Relaxed structures: amorphous In30Zn28Al22Mg20 oxide

A learned potential made each cell by melting and quenching, and DFT then relaxed it at 0 K.

A cell of the glass, with its volume free (Al10In14Mg9O58Zn13), relaxed in r2SCAN+rVV10:
104
Lattice="10.7524 0 0 0 10.7524 0 0 0 10.7524" pbc="T T T"
O 9.578 2.202 0.149
Mg 7.468 2.101 0.192
Mg 3.228 3.648 0.338
O 1.47 4.796 0.324
Mg 5.771 5.185 0.484
Mg 1.805 10.025 0.46
O 7.53 4.034 0.681
O 2.431 8.073 0.797
Al 0.014 5.561 0.944
Zn 4.316 1.402 1.053
In 4.422 8.829 1.093
In 0.558 2.706 1.215
In 9.723 9.137 1.419
O 5.163 6.79 1.485
O 3.329 10.622 1.467
O 6.137 1.542 1.641
O 4.914 3.849 1.724
O 0.176 7.078 1.797
Zn 7.11 10.652 1.768
O 2.605 2.48 1.965
O 10.191 4.358 2.087
Al 8.449 4.274 2.152
O 0.913 9.716 2.248
O 5.987 9.267 2.402
Zn 6.846 7.413 2.548
Al 1.591 8.062 2.522
Al 6.1 2.959 2.717
O 8.765 10.748 2.743
O 7.79 5.661 2.95
Al 4.16 6.624 2.947
O 8.642 8.147 2.898
In 2.083 0.589 3.114
O 0.272 1.854 3.128
O 7.857 2.929 3.113
O 2.852 5.483 3.071
O 3.35 8.221 3.191
Zn 3.531 3.658 3.365
Mg 9.768 6.749 3.732
Zn 9.11 1.573 3.75
O 3.962 0.693 4.14
O 5.414 6.747 4.15
Zn 4.817 9.7 4.083
O 0.885 7.727 4.185
Zn 8.191 9.497 4.173
O 5.441 3.567 4.261
Zn 1.687 5.966 4.539
In 0.522 3.091 4.8
O 10.683 5.074 4.858
In 6.841 5.424 4.865
O 1.427 0.123 5.136
O 2.566 3.092 5.115
O 6.448 9.577 5.113
O 8.543 6.722 5.328
Zn 1.834 8.911 5.438
O 9.747 1.977 5.669
Zn 4.423 7.37 5.787
In 3.154 1.083 6.013
Zn 5.952 2.998 6.004
O 2.827 6.238 6.053
O 3.712 9.157 6.141
O 8.745 9.934 6.069
O 7.699 4.098 6.201
Al 7.052 10.516 6.468
In 10.571 0.148 6.552
O 6.806 1.437 6.674
Zn 2.861 4.326 6.679
In 9.508 5.254 6.655
O 5.991 6.638 6.721
In 7.713 7.897 6.802
O 0.745 8.954 7.078
O 4.655 3.806 7.331
Mg 8.334 2.463 7.406
Mg 1.609 6.872 7.529
O 1.746 1.721 7.564
O 1.119 4.797 7.569
O 4.2 0.782 7.807
O 6.735 9.44 7.846
O 9.126 6.896 7.932
O 9.737 1.08 8.309
In 5.119 5.677 8.342
In 4.215 9.35 8.265
O 9.321 3.961 8.351
O 3.44 7.282 8.483
Zn 5.401 2.305 8.588
In 0.432 3.081 8.625
Mg 0.821 9.233 8.944
Al 2.768 1.233 9.035
O 7.175 2.836 9.136
O 0.668 7.303 9.37
O 2.471 10.228 9.354
O 6.808 5.661 9.525
Al 9.637 7.045 9.578
Al 8.085 4.436 9.701
Mg 7.183 9.296 9.766
Al 9.544 0.675 10.023
O 4.053 2.103 10.015
O 5.28 9.201 10.048
O 1.514 2.137 10.122
O 4.076 5.107 10.092
In 2.521 6.49 10.245
O 8.74 8.274 10.438
O 9.496 5.535 10.463
O 10.708 10.185 10.481
O 7.912 0.167 10.592

A cell of the glass, with its volume free (Al9In13Mg9O54Zn12), relaxed in r2SCAN+rVV10:
97
Lattice="10.6158 0 0 0 10.6158 0 0 0 10.6158" pbc="T T T"
Zn 5.929 4.947 0.06
O 7.494 6.15 0.171
In 3.834 7.902 0.409
In 2.955 3.569 0.471
O 10.062 9.391 0.466
O 9.53 1.534 0.7
O 5.725 8.445 1.15
Zn 1.536 6.447 1.303
O 1.966 1.888 1.374
O 4.8 4.186 1.424
O 7.915 3.979 1.591
Zn 2.95 0.344 1.678
O 4.826 1.099 1.694
O 1.501 4.559 1.825
In 6.284 2.661 1.864
Mg 10.193 4.024 1.884
Al 7.987 5.792 1.966
O 8.393 7.717 2.038
Al 9.852 8.721 2.055
O 3.245 7.151 2.309
Al 9.114 1.099 2.42
Al 6.695 7.912 2.483
O 7.374 0.921 2.561
O 0.531 7.693 2.685
Mg 4.557 5.66 2.755
O 6.429 6.207 2.782
O 9.769 10.204 3.019
O 9.771 2.535 3.23
O 9.254 5.361 3.17
O 3.368 10.012 3.3
In 5.527 10.58 3.321
Zn 2.139 3.843 3.428
Zn 2.215 8.429 3.508
O 6.346 3.231 3.909
O 6.418 8.847 3.892
Mg 8.232 3.746 3.958
Mg 10.515 6.483 4.21
O 3.746 4.724 4.257
O 2.36 2.308 4.615
In 4.649 2.89 4.936
O 0.853 4.662 4.859
Zn 9.986 9.923 4.912
Mg 2.79 0.455 5.044
In 0.213 2.639 5.059
O 1.35 9.803 5.137
O 4.815 0.724 5.25
O 9.186 8.107 5.205
O 1.573 7.24 5.324
Zn 7.099 7.941 5.41
O 8.91 3.315 5.796
In 2.599 5.528 5.822
O 9.874 0.972 6.024
O 7.434 6.286 6.442
Al 1.563 8.619 6.393
O 4.318 6.575 6.673
O 5.901 9.022 6.651
Al 5.66 0.168 6.772
O 4.74 3.472 6.881
Zn 5.835 5.324 6.938
O 6.946 1.255 7.019
Zn 8.676 4.786 7.021
Al 8.527 1.967 7.063
O 2.261 0.986 7.181
In 9.252 7.574 7.196
Al 4.587 8.147 7.423
O 0.263 8.899 7.539
O 2.96 8.896 7.47
Mg 0.343 0.409 7.597
O 2.332 4.89 7.76
In 2.887 2.826 7.957
O 9.981 5.797 7.975
O 4.605 0.239 8.188
O 7.931 3.405 8.151
O 9.427 1.286 8.544
Mg 5.962 2.943 8.47
Al 2.903 10.41 8.574
Zn 3.875 5.748 8.715
O 5.632 4.906 8.834
O 4.926 7.706 9.099
O 8.705 8.163 9.092
Mg 0.847 5.061 9.171
O 1.252 10.558 9.313
O 1.442 3.149 9.51
O 4.139 2.474 9.604
Mg 0.463 8.719 9.582
O 6.853 10.082 9.848
Zn 9.371 6.368 9.969
In 6.811 8.016 9.956
In 8.772 10.582 10.011
In 8.6 3.136 10.118
In 5.226 0.661 10.244
O 0.706 6.904 10.194
O 6.676 2.312 10.327
O 3.461 9.911 10.425
Zn 0.833 1.495 10.472
O 3.228 5.861 10.506
O 9.982 4.573 10.573

A cell of the glass, with its volume free (Al10In14Mg9O58Zn13), relaxed in r2SCAN+rVV10:
104
Lattice="10.8345 0 0 0 10.8345 0 0 0 10.8345" pbc="T T T"
O 8.543 1.274 0.005
O 6.232 2.931 0.017
O 0.643 8.591 0.109
O 0.707 0.723 0.152
O 6.468 10.544 0.336
Mg 7.307 4.717 0.424
Zn 9.988 7.483 0.428
O 3.484 9.51 0.406
Zn 10.243 2.193 0.501
O 8.96 9.445 0.5
O 1.548 5.668 0.575
O 8.229 6.744 0.629
Zn 2.569 0.488 0.957
Zn 10.413 4.97 1.019
Zn 10.725 10.165 1.161
O 2.95 3.288 1.301
Zn 5.054 6.29 1.252
In 6.998 1.329 1.516
Zn 4.811 3.323 1.575
O 3.244 7.226 1.733
O 5.748 8.022 1.789
Al 4.183 8.785 1.835
In 7.659 8.641 1.912
O 6.01 4.825 2.007
O 10.597 3.304 2.082
O 10.74 6.591 2.177
Al 1.737 6.34 2.364
O 2.082 1.084 2.69
Mg 1.618 3.017 2.77
O 5.406 1.887 2.878
O 7.816 2.613 2.965
O 10.538 10.135 3.082
O 7.308 10.497 3.121
O 4.154 9.862 3.171
O 2.01 4.9 3.333
Zn 10.697 8.184 3.317
O 8.739 8.118 3.684
In 3.77 1.006 3.918
Mg 6.229 4.798 3.913
O 1.637 7.562 3.917
In 9.575 3.09 3.965
Mg 0.858 0.462 4.175
Al 6.793 1.879 4.335
Mg 5.883 9.826 4.316
O 4.538 5.703 4.491
O 0.615 2.403 4.625
Al 3.165 4.705 4.6
In 8.879 10.175 4.562
Mg 3.086 8.868 4.657
Zn 8.769 6.538 4.821
O 3.444 2.971 4.852
O 2.443 10.691 5.142
O 8.437 1.474 5.192
O 6.352 3.35 5.222
O 9.13 4.637 5.226
O 6.938 6.128 5.233
O 4.923 8.465 5.175
O 5.56 0.803 5.307
Al 5.387 6.865 5.524
In 1.181 6.664 5.849
O 10.516 10.611 5.871
O 2.271 4.981 6.119
O 7.471 9.685 6.084
O 10.086 7.22 6.171
Mg 4.822 2.636 6.315
In 1.7 2.954 6.337
O 2.367 8.223 6.522
In 7.486 4.398 6.706
Zn 1.48 10.074 6.66
Mg 5.947 10.583 7.034
In 9.479 1.236 7.055
O 4.929 6.901 7.202
O 3.208 2.139 7.563
Zn 8.452 9.128 7.588
O 5.573 3.932 7.743
Al 3.718 8.153 7.674
O 0.272 2.382 7.77
Al 9.692 6.515 7.764
O 8.001 6.03 7.94
O 4.441 9.709 7.912
O 8.667 3.05 8.042
O 10.773 5.245 8.128
O 6.151 1.081 8.541
O 1.424 10.32 8.484
In 4.527 5.596 8.707
O 9.145 10.706 8.667
O 9.574 7.956 8.783
Al 10.254 3.784 8.925
In 1.73 1.412 9.121
O 3.285 7.296 9.142
O 7.031 9.173 9.12
In 4.734 2.574 9.223
Zn 10.796 9.472 9.283
Zn 7.552 2.293 9.428
O 3.438 4.177 9.627
In 7.382 7.206 9.574
In 4.896 10.29 9.82
O 0.825 3.253 10.073
Al 8.022 10.431 10.139
O 3.578 1.135 10.217
O 5.896 5.923 10.27
O 9.218 4.169 10.479
Mg 2.356 7.718 10.734
Al 2.189 4.15 10.817

A cell of the glass, with its volume free (Al11In13Mg9O57Zn12), relaxed in r2SCAN+rVV10:
102
Lattice="10.859 0 0 0 10.859 0 0 0 10.859" pbc="T T T"
Zn 4.198 6.359 0.135
O 5.462 10.435 0.175
O 2.715 2.934 0.364
Mg 1.944 4.772 0.424
O 7.461 8.247 0.413
O 8.557 4.479 0.645
Al 1.914 8.153 0.737
In 9.403 8.948 0.787
In 0.802 1.819 0.889
Al 4.159 2.314 1.184
O 5.605 5.581 1.166
O 2.588 6.527 1.221
In 7.504 6.379 1.308
In 7.988 2.536 1.446
Mg 10.297 5.241 1.509
O 3.684 0.611 1.59
O 9.6 7.033 1.648
O 0.701 3.746 1.72
Zn 5.559 10.392 2.104
O 9.821 1.718 2.258
O 1.624 8.723 2.401
O 6.983 0.862 2.535
O 4.618 2.967 2.726
O 9.593 9.401 2.814
Zn 5.377 4.803 2.904
Mg 3.145 7.481 3.022
O 4.526 9.004 3.022
O 7.275 3.726 3.115
Mg 2.667 10.361 3.065
O 7.177 6.584 3.423
In 8.897 0.283 3.548
O 10.374 5.415 3.525
In 10.768 7.647 3.451
In 0.503 3.328 3.727
O 1.919 1.385 3.768
Zn 6.335 2.221 3.983
O 4.339 6.118 4.007
Zn 5.769 7.74 3.997
In 8.438 5.072 4.185
Mg 3.481 2.588 4.279
O 2.262 4.039 4.5
O 1.864 6.943 4.542
Al 2.907 5.567 4.928
O 2.526 9.722 5.038
O 7.621 1.14 5.134
O 9.833 3.121 5.11
O 10.296 0.109 5.281
Zn 1.368 0.491 5.398
O 5.135 2.878 5.374
O 10.438 8.148 5.518
O 5.774 9.154 5.481
Al 4.077 9.526 5.896
Zn 9.236 1.62 6.131
O 8.743 5.504 6.13
In 1.625 8.106 6.377
Al 9.954 9.667 6.442
O 4.343 0.306 6.48
O 8.252 9.467 6.519
In 6.503 0.336 6.656
O 3.151 5.383 6.668
Zn 9.861 4.082 6.793
Al 6.811 8.585 6.847
O 6.489 6.93 6.925
Zn 9.852 6.88 6.893
O 3.621 8.222 6.999
Al 5.174 3.148 7.08
O 1.679 0.851 7.279
Al 3.343 1.037 7.748
Mg 7.567 5.552 7.731
In 4.622 6.425 7.706
O 0.939 6.555 7.687
O 0.261 9.268 7.725
O 3.577 2.79 7.753
O 9.533 1.016 7.882
O 0.592 3.891 7.882
Al 1.915 5.084 7.931
O 6.17 1.906 7.968
O 5.784 4.527 7.998
Zn 0.501 1.965 8.216
O 6.277 9.67 8.18
O 8.422 3.785 8.282
O 9.127 6.477 8.68
O 3.856 0.526 9.306
Mg 6.807 3.296 9.324
O 2.911 5.154 9.417
Mg 0.003 7.04 9.371
Zn 0.54 10.04 9.481
Al 9.161 1.123 9.599
Zn 3.776 3.389 9.587
O 5.277 6.919 9.56
Mg 5.807 0.944 9.73
In 9.764 4.375 9.671
O 10.476 2.303 10.031
In 5.903 8.755 10.023
O 7.7 1.761 10.316
O 9.595 10.466 10.288
O 0.305 5.506 10.561
O 0.466 8.373 10.639
O 5.293 2.682 10.677
O 1.602 0.156 10.811
O 3.312 8.849 10.831
Al 3.423 10.605 10.827

A cell of the glass, with its volume free (Al9In13Mg9O55Zn13), relaxed in r2SCAN+rVV10:
99
Lattice="10.6821 0 0 0 10.6821 0 0 0 10.6821" pbc="T T T"
O 9.297 7.152 0.025
In 8.285 3.268 0.343
O 1.377 5.597 0.413
O 6.56 7.245 0.352
Al 7.977 0.515 0.682
In 1.167 3.443 0.843
Mg 8.029 8.426 1.076
O 4.092 0.746 1.21
O 4.974 4.733 1.199
Zn 10.202 5.941 1.212
O 1.901 9.441 1.188
O 6.908 2.071 1.32
In 3.24 5.907 1.362
O 8.31 5.068 1.486
O 6.947 10.069 1.663
Mg 6.473 5.868 1.844
O 9.323 0.824 1.864
In 3.88 2.799 1.931
Al 2.587 0.096 2.14
O 1.835 1.734 2.06
O 10.521 3.76 2.515
Zn 5.454 0.227 2.638
O 2.614 4.309 2.668
O 2.785 7.164 2.857
Zn 6.567 2.958 3.003
O 8.519 8.084 3.036
In 1.177 8.396 3.045
O 10.665 6.661 3.099
O 5.824 7.331 3.113
In 0.055 1.563 3.224
Zn 8.723 4.338 3.31
O 3.799 10.035 3.342
Zn 8.176 0.375 3.388
O 1.253 10.443 3.54
O 6.537 4.838 3.572
Zn 4.188 8.172 3.592
O 4.957 2.138 3.678
Al 7.003 8.429 3.823
O 8.256 2.481 3.885
In 1.032 4.736 3.963
Al 9.277 7.018 4.279
O 6.703 10.092 4.286
Al 5.935 6.047 4.721
O 9.544 0.361 4.924
O 0.346 2.819 5.001
O 9.24 5.337 4.963
Mg 2.87 10.256 5.067
O 7.217 7.287 5.2
O 1.908 8.511 5.174
O 4.354 6.708 5.264
Mg 5.232 3.033 5.565
O 1.502 5.817 5.594
O 9.843 7.849 5.74
In 8.943 2.158 5.782
Al 2.694 7.062 5.799
In 0.044 9.671 5.969
Zn 1.765 2.311 6.111
O 6.03 4.888 6.19
O 4.376 9.934 6.247
In 6.246 10.627 6.282
O 1.675 0.3 6.424
O 6.719 1.943 6.445
O 3.52 2.856 6.444
Zn 7.938 4.896 6.566
Mg 10.49 6.072 6.667
Mg 7.746 7.837 7.006
O 7.771 9.733 7.265
Mg 4.842 6.085 7.362
O 8.824 3.294 7.453
O 3.156 7.346 7.511
O 8.736 6.291 7.689
Zn 3.861 9.193 7.891
O 0.745 5.079 8.052
O 10.487 10.207 8.123
Al 1.354 0.37 8.184
O 1.311 2.134 8.275
Mg 7.007 2.555 8.383
O 6.152 7.173 8.391
In 3.238 3.02 8.507
Zn 10.499 3.5 8.49
Mg 8.656 10.583 8.725
O 3.935 5.015 8.767
O 5.136 2.242 9.1
In 2.104 6.169 9.077
O 2.629 10.3 9.165
O 5.216 9.592 9.352
O 7.088 4.258 9.531
O 1.219 8.02 9.497
In 7.832 6.199 9.565
O 7.943 1.407 9.73
Al 5.425 7.935 9.869
Zn 10.231 8.672 9.896
Zn 4.741 0.622 10.076
Zn 5.181 4.096 10.074
Al 2.466 8.908 10.318
O 10.186 3.31 10.354
O 3.728 7.586 10.459
O 8.758 9.74 10.472
O 3.018 3.18 10.635

A cell of the glass, with its volume free (Al10In14Mg9O57Zn12), relaxed in r2SCAN+rVV10:
102
Lattice="10.6622 0 0 0 10.6622 0 0 0 10.6622" pbc="T T T"
In 7.66 6.056 0.01
O 9.869 3.041 0.143
O 9.038 7.563 0.112
O 6.843 4.025 0.245
Mg 4.249 7.417 0.371
O 1.942 10.556 0.357
O 7.732 1.421 0.589
O 2.02 3.012 0.622
O 4.437 1.608 1.024
In 0.237 7.19 0.969
O 2.395 7.667 1.11
Mg 7.938 3.07 1.626
In 5.366 4.804 1.638
O 6.559 9.221 1.585
Al 2.022 9.353 1.612
In 0.494 3.805 1.787
Mg 4.908 10.463 1.794
Zn 7.74 0.001 1.963
O 4.929 6.807 2.143
Mg 3.116 2.537 2.185
O 7.707 5.979 2.184
O 0.404 8.949 2.224
O 0.744 5.784 2.52
O 3.503 4.464 2.573
Zn 2.898 6.351 2.557
O 9.36 0.464 2.784
O 3.252 9.84 2.771
O 9.367 3.316 2.924
In 6.625 7.644 3.02
O 6.596 3.619 3.099
O 6.239 0.704 3.235
O 1.079 2.435 3.378
Al 10.038 9.582 3.527
O 8.251 8.937 3.746
Al 10.101 1.687 3.779
O 3.64 2.092 3.997
In 8.173 4.824 3.987
Al 3.562 8.918 4.244
O 2.745 7.336 4.312
In 5.643 2.295 4.486
Zn 3.439 4.031 4.47
Mg 0.841 6.574 4.525
O 5.292 8.73 4.495
O 0.307 0.131 4.602
Mg 2.108 1.048 4.585
Zn 6.749 10.192 4.582
O 10.454 8.258 4.793
Zn 0.463 3.759 4.938
O 9.95 5.413 5.021
O 7.084 6.442 5.02
O 9.727 2.429 5.372
O 5.063 4.178 5.524
O 1.996 4.8 5.453
O 2.877 9.982 5.501
In 8.505 8.017 5.645
Zn 3.149 6.369 6.172
In 1.02 9.257 6.191
Al 6.13 5.35 6.32
O 7.276 9.614 6.314
O 5.301 1.422 6.359
O 1.841 1.825 6.452
O 7.716 4.401 6.499
Zn 5.537 8.526 6.507
O 1.456 7.27 6.749
O 5.002 6.711 6.878
Mg 3.51 0.54 7.002
In 10.46 1.57 7.089
In 9.502 5.382 7.057
Zn 2.185 3.611 7.268
O 9.133 7.378 7.495
Zn 4.833 2.922 7.627
Mg 6.551 0.258 7.725
O 10.625 10.198 7.701
O 4.89 9.83 7.766
O 0.248 3.912 7.877
O 5.736 4.711 8.092
O 3.014 5.243 8.131
O 8.96 2.015 8.504
In 7.442 3.53 8.517
O 2.476 10.305 8.526
In 1.673 6.802 8.746
O 6.17 1.928 8.773
O 3.264 2.599 8.78
Al 4.726 6.069 8.79
O 8.828 5.017 9.148
O 3.598 7.586 9.064
In 9.239 8.857 9.059
Al 3.852 9.329 9.057
O 7.549 9.963 9.144
Al 10.347 4.189 9.549
Al 1.006 10.126 9.529
O 0.651 8.36 9.651
O 6.081 7.066 9.764
Mg 2.81 4.219 9.961
O 10.13 0.046 10.152
Al 9.139 1.429 10.18
O 0.831 5.393 10.189
Zn 2.933 1.421 10.325
Zn 6.449 8.997 10.306
O 4.234 5.392 10.499
Zn 5.927 1.979 10.627
O 4.524 9.481 10.658
